Relaxed structures: Fdd2 Au2O3(010) on Pnnm OsAs2(010)

3 cells of Au2O3(010) on 4 of OsAs2(010), with [10-3] along [102]; the film is strained by +4.9% and +2.7% in the plane and −2.2% along its normal. The learned potential PET-MAD placed the film on the substrate, for up to three pairs of terminations. DFT then relaxed up to 6 Å on each side of the interface, with the rest of the substrate held and the rest of the film rigid, and the same atoms of each slab alone.

The interface (64 As, 42 Au, 63 O and 32 Os atoms), relaxed in r2SCAN+rVV10:
201
Lattice="6.0548 5.4111 0 -6.0548 5.4111 0 0 0 60.48" pbc="T T F"
As -3.029 4.473 7.545
As -0.002 4.473 7.545
As 3.026 4.473 7.545
As -0.002 9.884 7.545
Os -1.517 2.79 8.56
Os 1.51 2.79 8.56
Os -1.517 8.201 8.56
Os 1.51 8.201 8.56
As 0.002 0.958 9.244
As -3.026 6.369 9.244
As 0.002 6.369 9.244
As 3.029 6.369 9.244
As -1.511 3.623 10.733
As 1.516 3.623 10.733
As -1.511 9.034 10.733
As 1.516 9.034 10.733
Os 0.001 0.006 11.54
Os -3.027 5.418 11.54
Os 0.001 5.418 11.54
Os 3.028 5.418 11.54
As -1.513 1.75 12.376
As 1.515 1.75 12.376
As -1.513 7.161 12.376
As 1.515 7.161 12.376
As -3.027 4.488 13.799
As 0 4.488 13.799
As 3.027 4.488 13.799
As 0 9.899 13.799
Os -1.514 2.705 14.628
Os 1.514 2.705 14.628
Os -1.514 8.117 14.628
Os 1.514 8.117 14.628
As 0 0.923 15.457
As -3.027 6.334 15.457
As 0 6.334 15.457
As 3.027 6.334 15.457
As -1.514 3.629 16.897
As 1.514 3.629 16.897
As -1.514 9.04 16.897
As 1.514 9.04 16.897
Os 0 0 17.726
Os -3.027 5.411 17.726
Os 0 5.411 17.726
Os 3.027 5.411 17.726
As -1.514 1.782 18.555
As 1.514 1.782 18.555
As -1.514 7.193 18.555
As 1.514 7.193 18.555
As -3.027 4.488 19.996
As 0 4.488 19.996
As 3.027 4.488 19.996
As 0 9.899 19.996
Os -1.514 2.705 20.825
Os 1.514 2.705 20.825
Os -1.514 8.117 20.825
Os 1.514 8.117 20.825
As 0 0.923 21.653
As -3.027 6.334 21.653
As 0 6.334 21.653
As 3.027 6.334 21.653
As -1.514 3.629 23.094
As 1.514 3.629 23.094
As -1.514 9.04 23.094
As 1.514 9.04 23.094
Os 0 0 23.923
Os -3.027 5.411 23.923
Os 0 5.411 23.923
Os 3.027 5.411 23.923
As -1.514 1.782 24.752
As 1.514 1.782 24.752
As -1.514 7.193 24.752
As 1.514 7.193 24.752
As -3.032 4.448 26.171
As -0.006 4.489 26.198
As 3.031 4.5 26.198
As 0.014 9.894 26.19
Os -1.502 2.697 27.012
Os -1.511 8.124 26.993
Os 1.509 8.078 27.003
Os 1.513 2.739 27.058
As -3.052 6.331 27.795
As 0.014 0.927 27.874
As -0.034 6.323 27.871
As 3.074 6.331 27.883
As 1.516 9.024 29.217
As -1.487 9.142 29.188
As -1.53 3.623 29.26
As 1.482 3.93 29.345
Os -3.05 5.407 29.968
Os -5.928 5.42 30.089
Os -0.317 5.493 30.137
Os 3.257 5.492 30.126
As 1.485 7.083 30.745
As -1.692 7.333 30.714
As 1.575 1.768 30.79
As -1.391 1.827 31.052
O 3.069 4.616 32.043
O -1.169 4.779 32.048
O 0.62 9.966 32.07
Au 2.172 8.675 32.526
Au 0.077 3.318 32.579
O 1.511 1.822 32.68
Au -1.606 8.656 32.67
O 3.666 7.33 32.88
O -0.301 7.253 33.223
Au 0.4 0.367 33.631
Au 2.563 5.787 33.616
Au -1.558 5.836 33.726
O 1.175 4.389 34.147
O -3.006 4.415 34.169
O -1.003 9.876 34.303
O 0.165 1.68 35.184
O 2.153 7.075 35.173
O -1.921 7.109 35.268
Au -2.478 3.135 35.658
Au 1.614 3.134 35.653
Au -0.442 8.567 35.724
O -1.255 4.561 36.239
O 2.815 4.568 36.244
O 0.801 9.99 36.261
Au -0.409 0.614 36.818
Au -2.455 6.002 36.834
Au 1.594 6.004 36.797
O -1.874 2.046 37.263
O 2.163 2.046 37.263
O 0.145 7.457 37.263
O -2.885 4.752 38.351
O 1.152 4.752 38.351
O 5.188 4.752 38.351
Au -1.424 3.293 38.804
Au 2.612 3.293 38.804
Au 0.594 8.704 38.804
O -0.2 1.857 39.377
O -2.218 7.268 39.377
O 1.818 7.268 39.377
Au -3.443 5.831 39.953
Au 0.593 5.831 39.953
Au 4.63 5.831 39.953
O -0.862 4.369 40.406
O 3.174 4.369 40.406
O 1.156 9.78 40.406
O -3.891 7.073 41.496
O 0.146 7.073 41.496
O 4.182 7.073 41.496
Au -0.418 3.122 41.95
Au -2.437 8.533 41.95
Au 1.6 8.533 41.95
O -3.228 4.555 42.527
O 0.808 4.555 42.527
O 4.845 4.555 42.527
Au -4.454 5.994 43.097
Au -0.418 5.994 43.097
Au 3.619 5.994 43.097
O 0.145 2.046 43.552
O -1.874 7.457 43.552
O 2.163 7.457 43.552
O -4.903 4.752 44.64
O -0.867 4.752 44.64
O 3.17 4.752 44.64
Au -3.443 3.293 45.093
Au 0.594 3.293 45.093
Au -1.424 8.704 45.093
O 1.818 1.857 45.667
O -0.2 7.268 45.667
O 3.837 7.268 45.667
Au -5.461 5.831 46.243
Au -1.425 5.831 46.243
Au 2.612 5.831 46.243
O -2.88 4.369 46.695
O 1.156 4.369 46.695
O -0.862 9.78 46.695
O 0.146 1.662 47.785
O -1.872 7.073 47.785
O 2.164 7.073 47.785
Au -2.44 3.11 48.246
Au 1.596 3.11 48.246
Au -0.422 8.521 48.246
O -1.226 4.555 48.819
O 2.81 4.555 48.819
O 0.792 9.966 48.819
Au -0.445 0.582 49.372
Au -2.463 5.993 49.372
Au 1.573 5.993 49.372
O -1.912 2.006 49.843
O 2.125 2.006 49.843
O 0.107 7.417 49.843
O -2.99 4.715 50.847
O 1.046 4.715 50.847
O 5.083 4.715 50.847
Au -1.587 3.28 51.45
Au 2.449 3.28 51.45
Au 0.431 8.691 51.45
O -0.473 1.821 52.161
O -2.491 7.232 52.161
O 1.545 7.232 52.161
Au -3.792 5.769 52.393
Au 0.245 5.769 52.393
Au 4.281 5.769 52.393
O -1.136 4.495 52.915
O 2.901 4.495 52.915
O 0.883 9.906 52.915

The strained slab of Fdd2 Au2O3(010) alone (42 Au and 63 O atoms), relaxed in r2SCAN+rVV10:
105
Lattice="6.0548 5.4111 0 -6.0548 5.4111 0 0 0 34.56" pbc="T T F"
O -5.115 4.685 6.908
O -1.078 4.685 6.908
O 2.959 4.686 6.908
Au -3.752 3.383 7.425
Au 0.285 3.383 7.425
Au -1.734 8.794 7.425
O 1.59 1.923 7.698
O -0.429 7.335 7.699
O 3.608 7.334 7.699
Au 0.464 0.461 8.367
Au -1.554 5.872 8.367
Au 2.483 5.872 8.367
O -2.957 4.462 8.967
O 1.079 4.462 8.967
O -0.939 9.873 8.967
O 0.138 1.738 9.97
O -1.88 7.149 9.97
O 2.156 7.149 9.97
Au -2.448 3.169 10.439
Au 1.588 3.169 10.439
Au -0.43 8.58 10.439
O -1.216 4.601 10.999
O 2.821 4.601 11
O 0.802 10.012 10.999
Au -0.404 0.639 11.562
Au -2.422 6.051 11.562
Au 1.615 6.05 11.562
O -1.852 2.087 12.018
O 2.184 2.087 12.018
O 0.166 7.499 12.018
O -2.864 4.794 13.107
O 1.173 4.794 13.107
O 5.209 4.794 13.107
Au -1.403 3.335 13.559
Au 2.633 3.335 13.559
Au 0.615 8.746 13.559
O -0.179 1.899 14.133
O -2.197 7.31 14.133
O 1.84 7.31 14.133
Au -3.422 5.873 14.709
Au 0.615 5.873 14.709
Au 4.651 5.873 14.709
O -4.878 4.411 15.162
O -0.841 4.411 15.162
O 3.196 4.411 15.162
O -1.851 1.704 16.252
O -3.869 7.115 16.252
O 0.167 7.115 16.252
Au -0.397 3.163 16.705
Au -2.415 8.575 16.705
Au 1.621 8.575 16.705
O -3.207 4.597 17.282
O 0.829 4.597 17.282
O 4.866 4.597 17.282
Au -4.433 6.035 17.853
Au -0.397 6.035 17.853
Au 3.64 6.035 17.853
O 0.166 2.087 18.308
O -1.852 7.499 18.308
O 2.184 7.498 18.308
O -4.882 4.794 19.396
O -0.846 4.794 19.396
O 3.191 4.794 19.396
Au -3.422 3.335 19.849
Au 0.615 3.335 19.849
Au -1.403 8.746 19.849
O 1.84 1.899 20.423
O -0.178 7.31 20.423
O 3.858 7.31 20.423
Au -5.44 5.873 20.999
Au -1.404 5.873 20.999
Au 2.633 5.873 20.999
O -2.859 4.411 21.451
O 1.177 4.411 21.451
O -0.841 9.822 21.451
O 0.167 1.704 22.541
O -1.851 7.115 22.541
O 2.185 7.115 22.541
Au -2.419 3.152 23.002
Au 1.618 3.152 23.002
Au -0.401 8.563 23.002
O -1.205 4.597 23.575
O 2.831 4.597 23.575
O 0.813 10.008 23.575
Au -0.424 0.624 24.128
Au -2.442 6.035 24.128
Au 1.595 6.035 24.128
O -1.89 2.047 24.598
O 2.146 2.047 24.598
O 0.128 7.459 24.598
O -2.969 4.756 25.603
O 1.067 4.756 25.603
O 5.104 4.756 25.603
Au -1.566 3.322 26.205
Au 2.471 3.322 26.205
Au 0.452 8.733 26.205
O -0.452 1.862 26.916
O -2.47 7.273 26.916
O 1.566 7.273 26.916
Au -3.771 5.81 27.148
Au 0.266 5.81 27.148
Au 4.303 5.81 27.148
O -1.114 4.537 27.67
O 2.922 4.537 27.67
O 0.904 9.948 27.67
